Relaxed structures from a DFT study of the intrinsic stacking fault on (111) in a random fcc Au0.917Pd0.083 alloy

They can include metastable forms and reference structures, such as a clean host or a free molecule. Learned potentials proposed many of the starting structures, and made any amorphous part.

The alloy (Au66Pd6), relaxed in r2SCAN:
72
Lattice="8.7087 -5.028 0 0 10.056 0 -1.4515 0.838 14.2734" pbc="T T T"
Au 5.83 -3.356 1.172
Au 4.361 -0.823 1.202
Au 7.258 -0.841 1.176
Au -0.022 1.671 1.173
Au 2.898 1.688 1.19
Au 5.83 1.714 1.22
Au 1.442 4.207 1.196
Au 4.373 4.204 1.182
Pd 7.256 4.195 1.19
Au -0.027 6.738 1.216
Au 2.903 6.714 1.189
Au 1.43 9.228 1.185
Au 5.828 4.997 3.55
Au 4.367 -2.514 3.576
Au 7.252 -2.509 3.575
Au 2.906 -0.001 3.577
Au 5.834 0.036 3.601
Au 1.437 2.514 3.572
Au 4.368 2.512 3.577
Pd 7.259 2.517 3.582
Au 2.901 5.027 3.573
Au -0.026 5.065 3.595
Au 1.44 7.546 3.58
Au -0.026 10.026 3.55
Au 1.438 0.828 5.933
Au 2.903 3.341 5.949
Au 5.83 3.311 5.925
Au -0.014 3.373 5.948
Au 4.366 5.853 5.936
Au 7.254 5.861 5.94
Au -0.02 8.342 5.929
Au 2.916 -1.677 5.962
Au 5.81 -1.652 5.967
Au 4.37 0.82 5.966
Pd 7.261 0.834 5.958
Au 1.442 5.862 5.954
Au 5.8 -3.331 8.319
Pd 4.357 -0.841 8.323
Au 7.249 -0.826 8.322
Au 5.804 1.645 8.304
Au -0.003 1.674 8.315
Au 2.91 1.65 8.317
Au 1.447 4.189 8.333
Au 4.362 4.181 8.31
Au 7.258 4.182 8.31
Au -0.007 6.681 8.314
Au 2.921 6.717 8.32
Au 1.467 9.205 8.31
Au 4.364 -2.499 10.689
Au 7.26 -2.492 10.699
Au 2.91 -0.009 10.672
Au 5.814 -0.019 10.686
Au 1.443 2.53 10.69
Au 4.362 2.51 10.688
Au 7.262 2.486 10.683
Pd -0.004 5.023 10.678
Au 2.888 5.032 10.688
Au 5.808 5.026 10.686
Au 1.437 7.521 10.683
Au -0.002 10.055 10.687
Au 7.234 -4.17 13.08
Au 2.922 -1.676 13.068
Pd 5.801 -1.667 13.061
Au 1.45 0.839 13.067
Au 4.368 0.828 13.071
Au 7.255 0.822 13.05
Au 2.907 3.348 13.074
Au -0.027 3.366 13.055
Au 5.811 3.367 13.09
Au 1.438 5.855 13.051
Au 4.372 5.883 13.075
Au 0 8.379 13.071

The alloy (Au66Pd6), relaxed in r2SCAN:
72
Lattice="8.7087 -5.028 0 0 10.056 0 0 -1.676 14.2725" pbc="T T T"
Au 7.262 -4.179 1.161
Au 2.881 -1.67 1.173
Au 5.817 -1.686 1.157
Au 8.695 -1.666 1.169
Au 1.445 0.834 1.173
Au 4.368 0.839 1.173
Au 7.285 0.858 1.183
Au 2.896 3.352 1.171
Au 5.831 3.364 1.173
Au 1.42 5.881 1.181
Au 4.337 5.864 1.169
Pd 0.001 8.402 1.17
Au 8.703 -5.035 3.552
Au 4.36 -2.508 3.568
Au 7.287 -2.481 3.593
Au 2.896 0.007 3.568
Au 5.826 -0.001 3.566
Au 4.355 2.516 3.567
Au 7.281 2.499 3.552
Au 1.425 2.552 3.588
Pd 0.007 5.023 3.566
Au 2.89 5.037 3.569
Au 5.814 5.037 3.571
Au 1.429 7.531 3.552
Au 2.893 -1.684 5.945
Au 7.284 0.798 5.927
Au 5.814 3.34 5.945
Au 1.433 5.831 5.934
Au 7.263 -4.164 5.97
Au 5.825 -1.693 5.967
Au 4.354 0.828 5.954
Au 1.435 0.86 5.95
Au 2.891 3.35 5.956
Au 8.705 3.348 5.95
Pd 0.004 3.35 5.963
Au 4.369 5.868 5.966
Pd 5.807 -3.355 8.329
Au 8.7 -3.339 8.328
Au 4.364 -0.862 8.32
Au 7.256 -0.868 8.31
Au 1.448 -0.838 8.32
Au 2.896 1.678 8.338
Au 5.812 1.666 8.313
Au 1.443 4.168 8.319
Au 4.369 4.204 8.324
Au 7.25 4.214 8.322
Au 0.001 6.695 8.319
Au 2.917 6.692 8.315
Au 4.361 -2.521 10.675
Au 7.264 -2.535 10.689
Au 0 0.018 10.707
Au 2.893 0.017 10.692
Au 5.813 -0.003 10.696
Pd 1.447 2.509 10.687
Au 4.336 2.518 10.691
Au 7.257 2.514 10.688
Au 0.007 4.998 10.691
Au 2.885 5.009 10.692
Au 5.813 5.044 10.692
Au 1.449 7.541 10.693
Au 8.703 -1.704 13.041
Au 2.879 3.349 13.048
Pd 7.256 -4.195 13.055
Au 2.91 -1.669 13.055
Au 5.828 -1.694 13.063
Au 1.426 0.847 13.051
Au 4.36 0.842 13.065
Au 7.271 0.845 13.077
Au 5.809 3.376 13.056
Au 8.698 3.363 13.076
Au 1.44 5.875 13.078
Au 4.368 5.868 13.058

The alloy (Au66Pd6), relaxed in r2SCAN:
72
Lattice="8.7087 -5.028 0 0 10.056 0 1.4515 0.838 14.2752" pbc="T T T"
Au 5.816 -1.68 1.148
Au 8.694 -1.677 1.144
Au 7.258 5.865 1.15
Au 1.441 0.823 1.16
Au 4.361 0.842 1.167
Au 7.279 0.874 1.177
Au 2.884 3.358 1.164
Au 5.818 3.365 1.162
Pd 8.704 3.365 1.151
Au 1.414 5.899 1.185
Au 4.331 5.869 1.164
Au 2.882 8.38 1.165
Au 8.708 -3.339 3.547
Au 4.346 -0.849 3.545
Au 7.259 -0.819 3.541
Au 2.895 1.677 3.548
Pd 8.699 1.679 3.544
Au 4.354 4.188 3.546
Au 7.284 4.164 3.52
Au 5.8 6.703 3.545
Au 1.423 9.19 3.523
Au 5.826 1.675 3.554
Au 1.424 4.229 3.568
Au 2.857 6.693 3.577
Au 1.452 0.824 5.939
Au 4.358 0.84 5.94
Au 7.304 0.825 5.939
Au 5.809 3.348 5.946
Au 8.729 3.301 5.918
Au 2.889 3.374 5.944
Au 7.263 5.848 5.935
Au 4.341 5.869 5.947
Au 2.904 8.363 5.95
Au 5.835 -1.667 5.959
Au 8.716 -1.66 5.968
Pd 1.462 5.865 5.958
Au 8.707 -3.328 8.327
Au 4.378 -0.845 8.325
Pd 7.267 -0.836 8.335
Au 8.714 1.647 8.314
Au 2.905 1.677 8.328
Au 5.825 1.652 8.32
Au 1.449 4.203 8.334
Au 4.354 4.194 8.34
Au 7.267 4.185 8.321
Au 2.901 6.684 8.332
Au 5.825 6.723 8.327
Au 1.452 9.212 8.326
Au 7.266 -2.497 10.696
Au 2.904 -0.001 10.699
Au 5.817 -0.005 10.681
Au 8.72 -0.02 10.696
Au 1.453 2.534 10.712
Au 4.348 2.534 10.697
Au 7.267 2.512 10.698
Pd 2.899 5.023 10.693
Au 5.786 5.036 10.697
Au 8.71 5.028 10.697
Au 1.459 7.515 10.699
Au 4.34 7.525 10.701
Au 5.819 -1.673 13.065
Pd 8.704 -1.683 13.063
Au 4.362 0.844 13.06
Au 7.28 0.821 13.07
Au 1.44 0.851 13.078
Au 2.88 3.361 13.053
Au 5.811 3.356 13.071
Au 8.72 3.36 13.083
Au 1.446 5.841 13.05
Au 4.327 5.864 13.058
Au 7.255 5.889 13.059
Au 2.89 8.389 13.085

The alloy (Au66Pd6), relaxed in r2SCAN:
72
Lattice="8.7087 -5.028 0 0 10.056 0 -1.4515 0.838 14.2756" pbc="T T T"
Au 7.263 -4.191 1.153
Au 5.824 -1.674 1.161
Au 1.444 0.826 1.165
Au 4.365 0.844 1.17
Au 7.286 0.875 1.187
Au -0.012 3.353 1.151
Au 2.886 3.362 1.172
Au 5.824 3.366 1.164
Au 1.422 5.902 1.186
Au 4.341 5.87 1.164
Pd 0 8.394 1.162
Au 2.888 8.386 1.165
Au 5.811 -3.352 3.537
Au 4.36 -0.842 3.538
Au -0.002 1.681 3.535
Au 2.895 1.672 3.541
Au 5.825 1.676 3.542
Au 4.354 4.188 3.54
Au 7.283 4.162 3.516
Pd 0.001 6.709 3.535
Au 2.89 6.702 3.545
Au 1.43 9.187 3.52
Au 7.28 -0.8 3.559
Au 1.422 4.224 3.554
Au 4.351 -2.509 5.941
Au 7.272 -2.499 5.92
Au 2.909 -0.019 5.931
Au 5.812 -0.018 5.947
Au 1.447 2.529 5.925
Au 4.363 2.509 5.921
Au 7.28 2.47 5.903
Pd -0.004 5.019 5.927
Au 2.883 5.023 5.931
Au 5.818 5.021 5.917
Au 1.42 7.499 5.899
Au 0.006 10.049 5.918
Au 5.806 -3.328 8.32
Pd 4.369 -0.833 8.326
Au 7.263 -0.832 8.327
Au -0.003 1.659 8.322
Au 2.908 1.657 8.317
Au 5.79 1.658 8.323
Au 1.43 4.198 8.322
Au 4.347 4.194 8.32
Au 7.257 4.17 8.314
Au 0.001 6.674 8.316
Au 2.922 6.73 8.323
Au 1.477 9.2 8.312
Au 4.362 -2.494 10.702
Au 7.256 -2.495 10.72
Au 2.913 -0.003 10.685
Au 5.818 -0.021 10.703
Au 1.442 2.534 10.699
Au 4.359 2.514 10.711
Au 7.267 2.487 10.704
Pd -0.006 5.025 10.7
Au 2.878 5.035 10.7
Au 5.805 5.028 10.701
Au 1.434 7.527 10.705
Au -0.001 10.055 10.702
Au 7.248 -4.177 13.083
Au 2.919 -1.67 13.07
Pd 5.803 -1.679 13.073
Au 1.461 0.846 13.066
Au 4.378 0.823 13.078
Au 7.252 0.814 13.058
Au -0.022 3.362 13.057
Au 2.906 3.359 13.079
Au 5.819 3.361 13.09
Au 1.425 5.866 13.061
Au 4.354 5.893 13.063
Au -0.012 8.392 13.09

The alloy (Au66Pd6), relaxed in r2SCAN:
72
Lattice="8.7087 -5.028 0 0 10.056 0 0 -1.676 14.2782" pbc="T T T"
Au 7.265 -4.194 1.16
Au 2.889 -1.668 1.167
Au 5.826 -1.674 1.166
Au 8.697 -1.674 1.159
Au 1.443 0.825 1.171
Au 4.365 0.845 1.171
Au 7.287 0.875 1.193
Au 2.888 3.361 1.178
Au 5.824 3.364 1.167
Au 1.423 5.903 1.193
Au 4.342 5.87 1.169
Pd 0.001 8.396 1.162
Au 5.815 -3.35 3.543
Au 8.705 -3.346 3.545
Au 1.428 -0.868 3.523
Au 4.36 -0.838 3.541
Au 2.892 1.677 3.544
Au 5.822 1.676 3.547
Au 4.354 4.191 3.545
Au 7.282 4.161 3.519
Pd 0.002 6.712 3.539
Au 2.893 6.708 3.549
Au 7.282 -0.801 3.564
Au 1.424 4.227 3.559
Au 8.707 -5.029 5.913
Au 4.365 -2.513 5.931
Au 7.259 -2.486 5.93
Au 2.888 -0.008 5.907
Au 5.821 -0.015 5.933
Au 1.435 2.538 5.919
Au 4.354 2.504 5.917
Au 7.283 2.475 5.894
Pd 0.001 5.027 5.915
Au 2.89 5.022 5.922
Au 5.818 5.017 5.906
Au 1.43 7.508 5.893
Au 7.244 -4.171 8.297
Au 2.918 -1.681 8.292
Pd 5.807 -1.686 8.3
Au 8.696 -1.671 8.305
Au 4.367 0.806 8.299
Au 7.261 0.806 8.284
Au 1.446 0.852 8.315
Au 2.893 3.336 8.321
Au 5.809 3.341 8.292
Au 1.438 5.859 8.281
Au 4.364 5.87 8.301
Au 0.002 8.383 8.295
Au 8.704 -5.008 10.713
Au 4.367 -2.504 10.677
Au 7.27 -2.528 10.697
Au 2.89 0.023 10.694
Au 5.814 -0.019 10.684
Pd 1.445 2.511 10.701
Au 4.333 2.513 10.695
Au 7.255 2.501 10.691
Au 0.014 5.004 10.701
Au 2.891 5.016 10.699
Au 5.817 5.029 10.711
Au 1.453 7.543 10.693
Pd 7.257 -4.198 13.087
Au 2.912 -1.668 13.072
Au 5.833 -1.694 13.083
Au 8.706 -1.702 13.069
Au 1.431 0.844 13.069
Au 4.361 0.842 13.08
Au 7.27 0.843 13.093
Au 2.879 3.35 13.07
Au 5.807 3.373 13.074
Au 8.699 3.363 13.084
Au 1.44 5.876 13.095
Au 4.371 5.873 13.077

The alloy (Au66Pd6), relaxed in r2SCAN:
72
Lattice="8.7087 -5.028 0 0 10.056 0 1.4515 0.838 14.2789" pbc="T T T"
Au 5.825 -1.674 1.176
Au 8.699 -1.673 1.167
Au 1.442 0.826 1.174
Au 4.364 0.844 1.174
Au 7.287 0.875 1.2
Au 2.885 3.357 1.178
Au 5.823 3.36 1.17
Pd 8.708 3.363 1.175
Au 1.419 5.901 1.195
Au 4.345 5.872 1.18
Au 7.264 5.863 1.165
Au 2.888 8.387 1.17
Au 4.359 -0.839 3.548
Au 2.893 1.676 3.547
Au 4.354 4.188 3.546
Au 7.281 4.16 3.524
Au 1.428 9.186 3.526
Au 8.705 -3.347 3.55
Au 7.283 -0.803 3.573
Au 5.822 1.673 3.554
Pd 8.712 1.68 3.55
Au 1.425 4.226 3.566
Au 2.891 6.708 3.553
Au 5.816 6.705 3.552
Au 7.262 -2.489 5.94
Au 2.89 -0.01 5.911
Au 5.822 -0.018 5.94
Pd 8.712 -0.002 5.927
Au 1.437 2.536 5.924
Au 4.354 2.503 5.923
Au 7.283 2.474 5.898
Au 2.892 5.026 5.925
Au 5.817 5.014 5.911
Au 8.705 5.023 5.914
Au 1.433 7.507 5.903
Au 4.366 7.543 5.936
Pd 5.809 -1.678 8.294
Au 8.698 -1.66 8.296
Au 1.447 0.836 8.291
Au 4.361 0.812 8.292
Au 7.256 0.808 8.278
Au 5.812 3.344 8.285
Au 8.71 3.346 8.287
Au 2.897 3.355 8.305
Au 1.443 5.847 8.287
Au 4.369 5.879 8.29
Au 7.255 5.89 8.295
Au 2.917 8.368 8.288
Au 8.732 -3.311 10.697
Au 4.371 -0.852 10.661
Au 7.286 -0.851 10.682
Au 2.898 1.691 10.672
Au 5.812 1.672 10.672
Au 8.713 1.659 10.67
Pd 1.444 4.191 10.665
Au 4.33 4.195 10.677
Au 7.259 4.197 10.676
Au 2.884 6.683 10.675
Au 5.805 6.715 10.659
Au 1.452 9.221 10.678
Au 2.855 3.353 13.048
Au 5.828 -1.668 13.071
Pd 8.707 -1.68 13.08
Au 1.438 0.839 13.086
Au 4.355 0.847 13.064
Au 7.279 0.823 13.08
Au 5.801 3.359 13.069
Au 8.722 3.353 13.088
Au 1.435 5.825 13.052
Au 4.345 5.874 13.08
Au 7.257 5.89 13.065
Au 2.891 8.386 13.087
